Relaxed structures: amorphous SiO2/HfO2 with an oxide layer of 50% Cs and 50% Na

Each slab has the added oxide between SiO2 below and HfO2 above. Learned potentials melted, quenched and relaxed it. DFT then relaxed only its middle, for up to 12 steps.

A slab (Cs4Hf24Na4O100Si24), relaxed in r2SCAN:
156
Lattice="10.5 0 0 0 10.5 0 0 0 29" pbc="T T F"
O 3.448 8.718 5.002
O 6.03 9.548 5.132
O 0.634 7.739 5.157
O 8.596 8.468 5.491
O 4.009 0.845 5.599
Si 2.166 7.961 5.728
Si 4.506 9.771 5.714
O 7.993 0.663 5.764
O 9.42 3.087 5.882
Si 7.485 9.611 5.905
O 9.349 5.873 5.974
O 2.666 6.396 5.954
Si 9.773 7.464 6.047
O 10.472 0.589 6.148
O 3.148 3.468 6.066
Si 9.185 1.55 6.442
Si 3.411 1.947 6.661
Si 9.834 4.478 6.687
Si 2.521 4.906 6.662
O 0.948 4.583 6.836
O 1.863 9.152 6.843
Si 1.078 0.036 7.204
O 2.069 1.305 7.319
O 4.611 9.432 7.311
O 7.209 9.273 7.468
O 10.144 7.732 7.623
O 8.902 1.745 8.042
O 4.399 2.02 7.959
O 3.348 5.159 8.02
O 9.188 4.302 8.176
Si 5.838 8.989 8.266
O 0.243 10.16 8.544
O 5.655 7.423 8.654
Si 10.445 8.613 8.95
Si 9.076 2.962 9.099
Si 4.014 2.016 9.533
Si 3.446 4.969 9.623
O 1.208 7.843 9.619
O 5.959 9.821 9.65
O 3.315 3.405 9.923
O 10.368 2.599 10.009
Si 5.93 6.74 10.103
O 9.299 8.532 10.07
O 3.029 0.883 10.198
O 7.865 3.144 10.178
O 4.843 5.55 10.23
O 7.457 6.23 10.199
O 5.392 1.929 10.364
O 2.21 5.598 10.412
O 10.14 5.908 10.807
Si 1.09 6.682 10.751
O 9.785 0.213 11.077
Si 6.221 9.433 11.208
O 5.709 7.871 11.298
Si 10.278 1.685 11.373
Si 8.61 6.176 11.367
Si 9.201 9.163 11.62
Si 2.603 0.925 11.792
Si 7.899 3.255 11.807
O 7.669 9.701 11.818
Si 5.345 1.602 11.941
O 1.249 1.763 12.064
O 8.11 4.825 12.232
O 1.51 7.362 12.159
O 5.412 10.482 12.153
O 8.678 7.492 12.263
O 2.376 9.906 12.291
O 9.2 2.453 12.36
O 3.821 1.801 12.546
O 6.552 2.564 12.514
O 10.317 9.21 12.87
Si 1.374 8.786 12.981
Cs 4.595 7.414 14.426
Cs 10.478 5.745 14.55
O 1.846 8.464 14.455
Na 3.991 2.011 15.574
Cs 8.21 9.364 15.562
Cs 7.477 3.904 15.739
Na 1.102 2.044 16.119
O 2.857 0.255 16.169
O 4.281 4.104 16.28
Hf 1.721 9.213 16.405
O 0.065 0.121 16.465
O 10.162 3.787 16.548
O 10.402 7.766 16.576
Na 2.446 5.594 16.768
O 3.311 7.861 17.035
O 6.239 2.522 18.038
Hf 4.879 4.04 18.144
O 6.065 5.84 18.128
O 8.797 5.727 18.156
O 5.918 8.94 18.212
Na 4.845 0.562 18.339
Hf 10.184 0.43 18.378
O 0.909 2.179 18.351
O 0.825 5.725 18.365
O 1.06 9.19 18.375
Hf 10.095 3.948 18.464
Hf 4.682 7.357 18.521
Hf 9.972 7.396 18.482
O 8.828 1.876 18.632
O 8.808 9.44 18.585
O 3.572 5.522 18.766
O 3.585 2.848 18.988
O 3.247 0.346 19.84
Hf 7.234 2.372 19.781
Hf 7.405 5.709 19.765
Hf 7.177 9.066 19.784
Hf 2.123 2.069 19.915
Hf 2.027 5.869 19.942
O 8.559 4.002 19.955
O 8.465 7.426 19.995
O 3.295 7.685 19.956
Hf 2.136 9.287 20.028
O 6.472 0.476 20.25
O 0.645 0.412 20.346
O 1.045 3.992 20.3
O 5.992 4.035 20.281
O 5.951 7.398 20.326
O 0.724 7.459 20.331
O 1.934 2.225 22.007
O 7.184 2.215 22.008
O 1.937 5.713 22.002
O 7.186 5.717 22.005
O 1.937 9.216 22.006
O 7.187 9.211 22.008
O 4.659 2.215 22.201
O 9.907 2.22 22.199
O 4.661 5.714 22.198
O 9.91 5.717 22.195
O 4.661 9.214 22.198
O 9.912 9.22 22.201
Hf 0.525 0.47 22.491
Hf 5.776 0.464 22.492
Hf 0.528 3.968 22.489
Hf 5.776 3.966 22.491
Hf 0.528 7.466 22.486
Hf 5.779 7.464 22.491
Hf 3.191 2.216 23.59
Hf 8.441 2.217 23.591
Hf 3.192 5.714 23.587
Hf 8.444 5.715 23.589
Hf 3.192 9.213 23.589
Hf 8.442 9.214 23.59
O 1.898 0.472 23.96
O 4.338 0.463 24.014
O 7.148 0.465 23.961
O 9.589 0.468 24.017
O 1.899 3.972 23.964
O 4.341 3.965 24.015
O 7.151 3.969 23.961
O 9.592 3.967 24.014
O 1.9 7.465 23.958
O 4.341 7.464 24.015
O 7.151 7.466 23.965
O 9.592 7.465 24.011

A slab (Cs4Hf24Na4O100Si24), relaxed in r2SCAN:
156
Lattice="10.5 0 0 0 10.5 0 0 0 29" pbc="T T F"
O 0.962 0.732 5.147
O 6.463 9.793 5.094
O 8.982 10.395 5.154
O 8.366 7.775 5.332
O 3.79 0.089 5.375
O 9.45 2.54 5.395
O 7.145 3.904 5.474
O 9.337 5.275 5.705
Si 7.912 9.303 5.673
Si 9.97 1.032 5.755
O 4.889 5.607 5.778
O 4.597 8.189 5.822
Si 5.062 9.721 5.932
Si 2.286 0.317 6.011
O 4.737 3.018 6.018
Si 8.681 3.822 6.042
Si 5.747 4.28 6.209
Si 9.066 6.73 6.386
Si 4.341 6.861 6.683
O 0.046 7.358 6.716
O 1.889 9.407 6.723
O 2.49 1.681 6.885
O 2.732 6.909 7.028
Si 3.699 2.698 7.207
Si 1.471 7.931 7.28
O 7.829 9.237 7.306
O 9.979 0.842 7.371
O 5.452 10.163 7.471
O 8.011 6.479 7.646
O 8.748 3.639 7.662
O 3.157 4.156 7.748
O 6.177 4.528 7.76
O 5.326 6.929 7.992
O 4.516 2.015 8.426
O 0.675 4.201 8.386
Si 6.609 5.971 8.367
Si 6.807 9.943 8.361
O 7.713 0.738 8.8
Si 9.342 0.796 8.858
Si 9.73 3.704 8.945
O 1.273 8.17 8.857
Si 2.148 4.154 9.02
O 9.769 2.197 9.598
O 9.918 9.996 9.668
O 6.379 9.252 9.761
Si 4.108 2.416 9.92
O 2.497 2.778 9.864
O 9.35 4.813 10.047
O 2.356 5.419 10
O 6.75 5.971 9.96
Si 0.384 8.726 10.074
O 4.776 3.786 10.508
O 9.973 7.449 10.553
O 4.671 1.253 10.853
O 4.047 8.995 11.072
Si 9.708 5.955 11.15
Si 5.644 9.129 11.223
O 1.358 9.258 11.242
Si 2.172 5.647 11.598
Si 6.802 6.254 11.55
O 7.229 2.179 11.911
O 0.569 5.446 11.936
O 6.279 7.755 11.868
Si 5.847 1.474 12.009
O 8.345 6.052 12.041
O 2.606 7.109 12.014
Si 4.697 4.088 12.104
Si 2.73 8.766 12.054
O 6.021 10.331 12.3
O 3.17 4.627 12.43
O 5.83 5.228 12.392
Cs 9.502 0.681 12.803
O 4.957 2.69 12.946
O 2.831 9.292 13.517
Na 7.249 3.362 14.106
Cs 1.614 6.712 14.893
Cs 5.417 8.106 14.886
O 9.491 7.456 14.98
O 8.011 1.494 15.17
Cs 3.229 1.88 15.512
O 6.978 5.485 16.015
Na 9.15 9.595 16.037
Hf 8.76 6.497 16.429
O 0.094 2.035 16.72
O 10.232 5.072 16.8
Hf 8.616 2.026 16.882
O 7.592 8.196 16.889
O 7.502 3.414 17.733
O 4.694 3.625 17.786
Hf 6.192 5.017 17.822
O 2.277 6.913 17.907
O 5.131 10.177 17.924
O 2.396 10.387 17.928
O 5.179 6.974 17.956
O 10.181 7.342 17.956
O 10.402 10.137 17.961
Na 5.993 1.726 18.088
O 1.925 3.43 18.123
O 7.938 0.619 18.152
Hf 1.057 5.255 18.294
Hf 6.333 8.654 18.329
Hf 1.132 1.494 18.366
Hf 1.294 8.676 18.45
O 7.79 5.956 18.702
Hf 9.151 10.348 19.539
Hf 3.689 3.444 19.554
Hf 3.831 6.858 19.56
Hf 9.111 7.036 19.639
Hf 3.892 10.47 19.554
Na 8.589 3.749 19.674
O 7.897 8.723 19.655
O 2.638 1.639 19.761
O 10.268 1.587 19.843
O 2.656 5.219 19.79
O 2.714 8.649 19.828
O 5.219 5.144 19.938
O 10.366 5.348 19.907
O 5.104 1.671 20.051
O 5.181 8.631 20.073
O 10.496 8.715 20.076
O 4.002 3.424 21.701
O 9.254 3.436 21.68
O 4.004 6.922 21.694
O 9.256 6.934 21.678
O 4.001 10.434 21.694
O 9.254 10.44 21.68
O 1.279 3.434 21.893
O 6.526 3.434 21.884
O 1.282 6.937 21.885
O 6.528 6.932 21.874
O 1.279 10.436 21.89
O 6.524 10.436 21.878
Hf 0.163 1.686 22.172
Hf 5.407 1.684 22.18
Hf 0.165 5.186 22.168
Hf 5.409 5.182 22.179
Hf 0.166 8.686 22.169
Hf 5.411 8.682 22.171
Hf 2.744 3.431 23.285
Hf 7.998 3.437 23.265
Hf 2.746 6.931 23.279
Hf 7.997 6.936 23.26
Hf 2.747 10.432 23.281
Hf 7.995 10.437 23.263
O 9.285 1.69 23.637
O 9.286 5.19 23.632
O 4.038 8.678 23.642
O 9.285 8.687 23.63
O 1.594 1.683 23.709
O 4.038 1.677 23.658
O 6.846 1.686 23.699
O 1.594 5.186 23.705
O 4.037 5.181 23.653
O 6.847 5.189 23.699
O 1.595 8.684 23.706
O 6.846 8.686 23.693

A slab (Cs4Hf24Na4O100Si24), relaxed in r2SCAN:
156
Lattice="10.5 0 0 0 10.5 0 0 0 30" pbc="T T F"
O 2.502 4.258 5.366
O 5.231 5.897 5.588
O 10.445 3.09 5.785
Si 3.899 4.96 6.016
O 7.493 2.953 6.21
O 7.966 6.501 6.245
O 4.702 3.563 6.343
Si 1.437 3.488 6.379
Si 9.06 3.06 6.725
Si 6.396 6.218 6.732
O 0.376 6.528 6.758
O 2.119 2.193 7.043
O 3.147 6.063 6.989
Si 6.14 3.351 7.093
Si 9.309 6.097 7.128
O 9.16 4.525 7.37
O 5.918 7.503 7.588
O 1.319 4.409 7.739
O 6.425 4.864 7.67
Si 1.668 5.991 7.679
O 9.197 1.808 7.758
O 5.834 2.175 8.162
O 5.696 10.062 8.327
O 3.481 0.656 8.408
Si 2.323 1.757 8.596
O 9.209 6.753 8.576
Si 6.169 8.598 8.748
Si 5.029 0.92 8.827
O 7.749 8.847 8.939
O 0.892 1.212 9.117
Si 9.854 1.72 9.241
O 1.892 6.64 9.158
O 2.928 2.828 9.638
Si 8.838 7.873 9.669
O 9.888 3.188 9.989
O 10.373 8.302 10.023
O 5.447 8.184 10.142
O 9.086 0.694 10.209
O 5.008 1.334 10.412
Si 0.894 7.065 10.378
Si 4.016 2.573 10.808
O 7.253 4.124 10.787
O 0.158 5.674 10.799
O 4.674 4.01 10.994
O 8.212 7.393 11.083
Si 10.42 4.139 11.208
O 1.737 7.662 11.576
Si 5.959 4.675 11.662
Si 5.378 7.794 11.717
Si 9.085 0.614 11.835
O 1.234 3.473 11.828
O 5.566 6.197 11.834
Si 7.878 3.4 12.141
O 3.406 2.17 12.241
O 8.024 1.794 12.301
O 8.581 9.703 12.312
O 9.313 4.074 12.418
O 4.033 8.377 12.384
O 0.042 0.831 12.482
Si 8.105 8.158 12.562
O 6.484 8.461 12.671
Si 2.497 8.222 12.863
Si 2.24 3.04 13
O 6.586 3.94 13.038
O 2.022 9.73 13.296
O 2.81 4.372 13.657
Si 0.954 0.421 13.796
O 8.751 7.464 13.79
Cs 5.061 0.459 14.039
O 2.318 7.115 14.016
O 1.703 1.911 14.053
Si 2.849 5.682 14.718
O 0.252 10.478 15.123
Na 10.341 8.188 15.155
O 4.293 5.778 15.304
O 1.603 5.273 15.704
Cs 8.073 5.121 15.937
Na 1.049 3.067 16.127
Na 4.397 3.843 16.428
Cs 8.12 0.652 16.473
O 6.295 2.922 17.034
O 10.162 7.217 17.189
Na 1.241 0.595 17.336
O 2.779 2.45 17.317
Cs 5.747 7.696 17.369
Hf 1.271 6.142 17.512
O 2.774 7.366 17.511
O 10.127 2.342 17.687
O 1.332 4.538 18.847
O 8.373 9.523 18.814
Hf 6.215 3.09 18.924
O 7.972 6.798 18.878
O 7.973 4.229 19.049
O 4.489 4.413 18.952
O 1.027 9.547 19.021
O 4.184 9.521 18.989
Hf 2.929 2.969 19.137
Hf 9.551 7.88 19.15
Hf 2.635 8.262 19.31
O 7.604 1.647 19.42
Hf 9.374 2.782 19.378
O 0.931 7.023 19.374
O 4.733 1.846 19.57
O 2.331 1.313 20.152
O 9.81 1.175 20.541
Hf 7.754 5.667 20.526
O 2.987 6.618 20.483
O 6.005 6.629 20.542
Hf 8.085 10.463 20.482
Hf 4.365 0.157 20.556
Hf 0.923 0.058 20.747
Hf 0.994 5.453 20.721
Hf 4.531 5.39 20.778
O 9.621 6.399 20.774
O 10.056 3.895 20.952
O 6.233 4.053 21.019
O 9.717 9.146 21.017
O 6.198 9.95 21.001
O 2.712 4.065 21.062
O 2.709 9.384 21.11
O 0.981 2.179 22.645
O 4.479 2.179 22.645
O 7.981 2.181 22.644
O 0.982 7.429 22.647
O 4.48 7.429 22.648
O 7.984 7.43 22.647
O 0.987 4.706 22.842
O 4.486 4.705 22.841
O 7.986 4.708 22.839
O 0.985 9.955 22.841
O 4.484 9.955 22.841
O 7.985 9.956 22.838
Hf 2.735 3.591 23.131
Hf 6.236 3.592 23.129
Hf 9.736 3.593 23.129
Hf 2.734 8.841 23.133
Hf 6.235 8.843 23.13
Hf 9.735 8.842 23.131
Hf 0.985 0.928 24.229
Hf 4.486 0.928 24.23
Hf 7.986 0.929 24.228
Hf 0.987 6.177 24.232
Hf 4.487 6.176 24.232
Hf 7.987 6.177 24.231
O 2.731 2.221 24.604
O 6.232 2.222 24.6
O 9.732 2.222 24.601
O 2.732 7.471 24.607
O 6.233 7.472 24.603
O 9.735 7.472 24.605
O 2.738 5.029 24.656
O 6.238 5.03 24.655
O 9.736 5.031 24.655
O 2.736 10.28 24.655
O 6.237 10.281 24.654
O 9.735 10.28 24.655

A slab (Cs4Hf24Na4O100Si24), relaxed in r2SCAN:
156
Lattice="10.5 0 0 0 10.5 0 0 0 29" pbc="T T F"
O 4.016 4.548 5.185
O 1.372 5.433 5.304
O 9.2 5.596 5.257
O 5.059 8.904 5.266
O 6.581 5.103 5.391
O 3.246 7.139 5.365
O 7.426 7.683 5.43
O 5.934 2.507 5.549
O 7.062 10.428 5.503
O 2.529 9.743 5.643
O 8.515 2.015 5.652
O 0.161 3.307 5.825
Si 2.9 5.617 5.772
Si 7.759 6.128 5.839
Si 5.436 4.038 5.857
Si 3.629 8.592 5.936
Si 6.535 8.962 5.932
O 0.315 0.647 5.955
Si 0.003 4.905 5.978
Si 7.073 1.446 6.083
Si 9.963 1.967 6.355
Si 1.467 10.311 6.728
O 2.956 5.472 7.398
O 0.84 8.974 7.447
O 5.168 4.098 7.472
O 7.894 6.068 7.45
O 10.377 5.223 7.577
O 3.792 8.636 7.572
O 6.391 8.9 7.571
O 7.075 1.338 7.701
O 2.117 0.875 7.802
O 5.305 6.587 7.931
O 9.82 1.981 7.975
Si 4.356 5.309 8.196
O 4.625 1.343 8.281
Si 5.158 8.145 8.314
Si 9.157 5.873 8.43
Si 10.437 8.833 8.84
O 9.567 7.419 8.923
Si 3.193 1.13 8.981
Si 6.102 1.539 8.981
O 9.531 10.171 9.138
Si 9.657 1.33 9.428
O 8.732 4.841 9.603
O 6.291 2.985 9.69
O 4.065 5.265 9.774
O 5.154 8.273 9.892
O 3.124 2.425 9.971
O 3.066 10.332 9.958
O 8.504 2.197 10.098
O 0.96 8.684 10.089
O 6.196 0.401 10.164
O 0.478 1.476 10.388
Si 7.66 3.72 10.373
O 6.564 5.124 10.694
Na 7.918 7.024 10.92
Si 2.083 9.483 10.919
Si 5.024 5.175 11.111
Si 4.602 8.144 11.397
Si 3.561 2.529 11.545
O 3.015 8.339 11.583
Si 5.863 0.372 11.767
O 4.28 3.947 11.899
O 4.857 6.629 11.916
O 4.535 1.314 12.011
Si 0.849 1.384 11.987
O 8.033 3.648 11.994
O 1.45 10.352 12.121
Cs 1.27 5.486 12.196
O 5.434 9.298 12.19
O 2.128 2.386 12.324
O 9.002 6.179 12.605
O 7.069 0.789 12.7
O 10.149 1.635 12.97
Si 8.186 4.925 13.116
O 6.665 5.27 13.584
Hf 8.288 2.015 13.789
O 8.846 3.975 14.279
Na 5.579 7.279 14.286
O 6.69 2.614 15.045
Cs 10.254 7.989 15.046
O 1.227 5.331 15.057
O 4.312 4.38 15.217
Hf 6.189 4.573 15.45
O 8.713 1.123 15.456
Cs 3.882 1.265 15.562
O 3.744 7.105 15.62
Na 0.05 3.553 15.73
Hf 2.745 5.249 16.143
O 6.856 6.44 16.086
Hf 7.558 2.018 16.884
O 2.334 3.447 17.192
O 6.399 3.783 17.341
Hf 3.71 7.825 17.406
O 2.425 9.375 17.35
O 9.144 3.237 17.454
O 8.75 8.388 17.585
O 5.519 8.907 17.573
O 6.137 0.981 17.778
O 2.405 6.385 17.804
Hf 6.932 7.394 17.794
O 5.067 6.334 18.32
O 8.707 0.859 18.454
Cs 10.296 6.088 18.775
O 0.931 1.201 18.925
Hf 2.445 2.74 18.981
O 3.657 1.005 19.059
Hf 6.047 4.672 19.119
O 7.479 6.04 19.088
Hf 9.119 9.572 19.078
Hf 5.455 10.246 19.127
Hf 9.479 2.556 19.211
Hf 2.124 10.094 19.155
O 7.613 3.329 19.747
O 0.661 3.562 19.729
O 4.074 3.787 19.673
O 0.468 8.948 19.69
O 3.882 8.898 19.661
O 7.27 9.081 19.681
Na 3.264 6.13 19.818
O 2.267 4.952 21.352
O 5.769 4.953 21.351
O 9.267 4.952 21.351
O 2.266 10.204 21.364
O 5.769 10.203 21.361
O 9.266 10.203 21.366
O 2.268 2.423 21.551
O 5.765 2.424 21.552
O 9.266 2.424 21.552
O 2.267 7.678 21.556
O 5.766 7.676 21.555
O 9.267 7.676 21.556
Hf 0.517 3.538 21.833
Hf 4.016 3.537 21.835
Hf 7.515 3.538 21.834
Hf 0.517 8.791 21.848
Hf 4.018 8.789 21.846
Hf 7.517 8.79 21.847
Hf 2.267 0.954 22.946
Hf 5.766 0.952 22.945
Hf 9.265 0.956 22.947
Hf 2.266 6.199 22.938
Hf 5.766 6.199 22.938
Hf 9.266 6.198 22.938
O 0.516 4.903 23.308
O 4.018 4.903 23.308
O 7.519 4.904 23.308
O 0.518 10.158 23.323
O 4.021 10.155 23.32
O 7.515 10.157 23.322
O 0.517 2.099 23.363
O 4.015 2.097 23.366
O 7.514 2.099 23.364
O 0.517 7.344 23.367
O 4.015 7.343 23.368
O 7.514 7.344 23.366

A slab (Cs4Hf24Na4O100Si24), relaxed in r2SCAN:
156
Lattice="10.5 0 0 0 10.5 0 0 0 29" pbc="T T F"
O 4.233 2.712 5.123
O 6.726 3.791 5.053
O 1.91 1.123 5.513
O 9.252 4.657 5.549
Si 5.255 3.833 5.738
O 4.84 5.424 5.717
O 0.233 6.815 5.866
O 0.331 9.541 5.888
Si 3.357 1.663 6.039
Si 7.985 3.82 6.081
O 4.16 0.255 6.267
O 8.543 8.26 6.342
O 8.288 2.269 6.4
Si 10.364 5.351 6.505
Si 10.164 8.204 6.501
Si 1.011 0.326 6.614
O 1.026 4.237 6.648
O 6.202 9.382 6.741
O 4.175 7.852 6.873
Si 4.406 6.244 7.083
Si 4.647 9.438 7.12
O 10.489 1.35 7.32
O 2.946 2.609 7.32
O 5.408 3.419 7.335
Si 7.622 9.087 7.395
O 7.623 4.59 7.471
O 3.037 5.492 7.473
Si 8.918 1.454 7.638
Si 2.288 4.052 7.649
O 8.337 10.475 7.731
O 1.908 10.267 7.838
O 9.9 5.67 8.037
O 10.433 8.205 8.116
Si 6.268 4.406 8.324
O 5.475 5.844 8.291
O 4.267 9.809 8.661
O 7.386 8.302 8.78
O 8.599 2.178 9.035
Si 10.288 6.881 9.043
Si 2.778 10.185 9.18
O 2.088 3.999 9.251
O 6.565 3.679 9.758
O 1.17 6.461 9.774
O 2.755 1.077 10.033
O 2.182 9.041 10.132
O 9.136 7.087 10.187
Si 7.61 2.507 10.277
Si 1.407 4.975 10.337
Si 7.838 8.077 10.303
O 10.469 4.289 10.598
O 6.887 1.198 10.884
O 8.342 9.449 11.014
O 6.555 7.538 11.13
O 0.424 1.695 11.231
Si 2.013 1.3 11.457
O 8.52 3.054 11.527
Si 10.13 3.083 11.617
O 2.223 4.968 11.748
Si 2.442 8.862 11.745
Si 7.488 0.042 11.945
O 4.021 8.435 11.868
Si 5.593 8.2 12.331
O 2.15 10.43 12.307
O 2.664 2.483 12.363
O 1.43 7.952 12.512
O 6.189 9.724 12.519
Na 10.257 9.692 12.674
Si 1.962 3.853 12.943
O 0.333 3.552 13.03
O 8.458 0.569 13.055
Cs 5.692 4.062 13.524
Na 3.201 6.748 13.451
O 5.589 7.221 13.568
O 2.644 4.338 14.269
Cs 9.999 6.531 14.49
O 2.446 6.973 15.485
Na 5.89 6.784 15.701
Cs 7.359 0.92 15.753
Cs 2.027 1.074 15.838
O 4.738 4.936 16.072
O 0.501 8.717 16.074
Hf 2.722 5.089 16.261
O 0.696 4.843 16.501
Si 1.904 8.069 16.569
O 3.183 8.995 17.055
O 3.177 3.606 17.659
O 8.796 2.858 17.881
O 3.571 6.378 17.941
O 9.128 6.513 17.935
O 1.288 7.241 17.887
O 5.924 9.76 17.908
O 8.751 10.114 17.941
O 6.083 3.128 17.976
O 6.15 6.589 17.992
Na 4.915 1.281 18.107
Hf 10.047 4.539 18.145
O 0.759 2.778 18.171
O 0.788 10.171 18.187
Hf 4.912 4.728 18.264
Hf 10.018 8.394 18.308
Hf 4.788 8.176 18.36
Hf 9.947 1.237 18.611
O 3.151 1.216 19.257
Hf 2.257 3.024 19.495
Hf 7.341 2.98 19.537
Hf 7.559 6.474 19.527
Hf 7.251 10.034 19.526
Hf 2.256 6.503 19.602
Hf 2.125 10.066 19.647
O 8.569 4.7 19.658
O 0.823 4.919 19.741
O 8.5 8.297 19.694
O 3.317 8.354 19.73
O 8.528 1.255 19.946
O 3.409 4.747 19.862
O 6.07 1.239 20.021
O 6.09 4.82 19.997
O 0.707 8.272 20.038
O 5.988 8.271 20.033
O 0.783 1.254 20.149
O 1.929 3.038 21.682
O 7.179 3.04 21.681
O 1.927 6.528 21.683
O 7.178 6.53 21.683
O 1.925 10.029 21.68
O 7.175 10.034 21.678
O 4.652 3.031 21.882
O 9.9 3.032 21.876
O 4.649 6.528 21.883
O 9.899 6.531 21.879
O 4.647 10.027 21.876
O 9.898 10.032 21.87
Hf 0.513 1.282 22.162
Hf 5.761 1.278 22.163
Hf 0.516 4.781 22.166
Hf 5.766 4.78 22.17
Hf 0.512 8.281 22.163
Hf 5.761 8.278 22.166
Hf 3.177 3.028 23.269
Hf 8.427 3.03 23.266
Hf 3.176 6.526 23.271
Hf 8.427 6.531 23.268
Hf 3.175 10.024 23.267
Hf 8.426 10.03 23.262
O 1.879 1.282 23.636
O 7.13 1.284 23.635
O 1.882 4.781 23.644
O 7.133 4.784 23.645
O 1.879 8.278 23.639
O 7.131 8.285 23.637
O 4.319 1.273 23.689
O 9.572 1.278 23.687
O 4.325 4.776 23.695
O 9.575 4.779 23.689
O 4.32 8.278 23.694
O 9.572 8.284 23.688

A slab (Cs4Hf24Na4O100Si24), relaxed in r2SCAN:
156
Lattice="10.5 0 0 0 10.5 0 0 0 30" pbc="T T F"
O 2.177 1.953 5.286
O 4.917 3.121 5.548
O 10.025 1.533 5.704
O 7.594 2.522 5.8
O 1.139 9.95 5.806
O 7.888 10.375 5.933
Si 1.027 1.058 6.064
Si 3.613 2.255 6.059
O 4.228 0.771 6.233
Si 8.544 1.323 6.349
O 7.317 7.693 6.33
Si 6.32 3.353 6.385
O 6.665 4.953 6.392
O 0.892 7.412 6.545
O 9.104 5.886 6.666
O 3.289 8.769 6.684
O 0.946 4.78 6.887
Si 1.653 8.799 6.853
Si 7.343 9.203 6.933
Si 7.544 6.204 6.973
Si 0.102 6.146 7.194
Si 4.272 9.977 7.202
O 5.803 9.532 7.325
O 3.107 3.1 7.359
O 1.308 1.248 7.67
O 6.145 2.661 7.863
Si 2.081 4.221 7.894
O 8.712 1.345 7.993
O 3.034 5.487 8.25
O 8.376 9.32 8.213
O 1.35 9.315 8.395
O 3.615 0.023 8.588
O 7.179 6.339 8.552
Si 2.012 0.276 8.781
O 10.498 6.438 8.774
Si 8.544 0.18 9.117
O 5.264 4.454 9.332
Si 6.075 3.065 9.434
O 1.607 3.807 9.436
Si 4.131 5.588 9.396
O 4.854 7.007 9.381
Si 6.397 6.857 9.87
O 7.211 0.379 9.984
O 7.578 3.107 10.091
O 9.739 10.296 10.08
O 1.596 0.854 10.28
O 6.715 8.366 10.305
O 5.177 2.115 10.406
Si 10.22 6.439 10.353
O 8.815 5.744 10.547
O 3.31 5.469 10.764
Si 1.973 4.557 10.855
O 10.222 7.912 10.997
Si 6.857 9.733 11.089
O 0.797 5.593 11.219
O 6.468 5.932 11.216
Si 9.675 9.339 11.422
O 9.739 2.044 11.538
Si 8.216 2.74 11.575
Si 0.656 1.074 11.658
Si 5.472 1.491 11.879
Si 7.949 5.656 11.94
O 5.559 10.331 11.857
O 8.172 9.514 12.027
O 2.342 3.7 12.14
O 7.012 1.88 12.327
O 0.225 10.137 12.319
O 8.226 4.106 12.423
O 1.625 1.51 12.883
O 4.295 1.958 12.872
O 8.31 6.679 13.037
Si 2.787 2.59 13.261
Cs 3.298 6.38 13.626
Na 10.031 6.398 14.37
Cs 6.557 8.354 14.42
O 2.874 3.112 14.744
O 9.926 8.31 15.357
O 1.335 5.605 15.508
Na 5.025 2.926 15.819
Cs 9.194 1.17 16
O 4.407 5.439 16.136
O 7.732 6.443 16.255
Hf 2.378 4.494 16.665
Cs 2.175 8.318 16.723
Na 9.365 4.851 16.939
O 7.448 9.34 16.877
O 6.905 3.679 16.983
Hf 9.016 8.088 16.97
Hf 6.134 5.617 17.111
O 0.814 3.29 17.445
O 3.696 3.071 17.59
Na 2.3 1.357 17.811
O 10.285 9.645 17.78
O 9.648 6.654 18.303
O 6.051 7.291 18.294
O 4.801 10.26 18.286
O 7.4 1.117 18.519
O 2.317 5.448 18.488
Hf 6.765 9.754 18.669
Hf 7.109 3.035 18.876
O 8.874 3.923 19.005
O 5.666 4.76 19.001
Hf 0.223 3.325 19.367
O 2.003 10.235 19.367
Hf 3.944 3.599 19.451
O 8.541 8.852 19.68
Hf 0.029 10.001 19.671
O 9.852 1.524 19.776
O 3.491 7.85 19.82
O 5.387 2.246 19.894
O 2.167 2.603 19.899
Hf 3.887 9.809 19.926
Hf 2 6.582 20.163
Hf 5.528 6.854 20.152
Hf 9.179 6.991 20.163
O 0.538 8.017 20.339
O 5.761 8.881 20.35
O 0.342 5.303 20.516
O 3.812 5.439 20.615
O 7.39 6.033 20.638
O 7.435 3.157 21.312
O 0.336 3.032 21.615
O 0.368 0.445 21.747
O 3.869 0.483 21.655
O 3.893 3.043 21.679
O 7.392 0.692 21.796
Hf 9.099 1.952 21.947
Hf 2.113 2.09 21.98
Hf 5.73 2.086 21.961
O 2.114 6.486 22.359
O 5.616 6.485 22.354
O 9.129 6.482 22.358
Hf 0.386 4.948 22.558
Hf 7.391 4.949 22.556
Hf 3.886 4.952 22.556
O 2.119 9.056 23.036
O 5.625 9.058 23.024
O 9.119 9.052 23.039
O 2.135 3.963 23.055
O 5.636 3.965 23.053
O 9.135 3.959 23.063
Hf 0.365 10.155 23.583
Hf 3.866 10.157 23.573
Hf 7.367 10.157 23.584
O 2.125 0.993 23.738
O 5.623 0.993 23.74
O 9.126 0.989 23.756
Hf 2.122 7.388 24.165
Hf 5.623 7.393 24.159
Hf 9.125 7.385 24.166
O 0.376 6.134 24.303
O 3.875 6.138 24.297
O 7.376 6.14 24.294
O 0.371 8.575 24.884
O 3.878 8.579 24.876
O 7.365 8.578 24.885
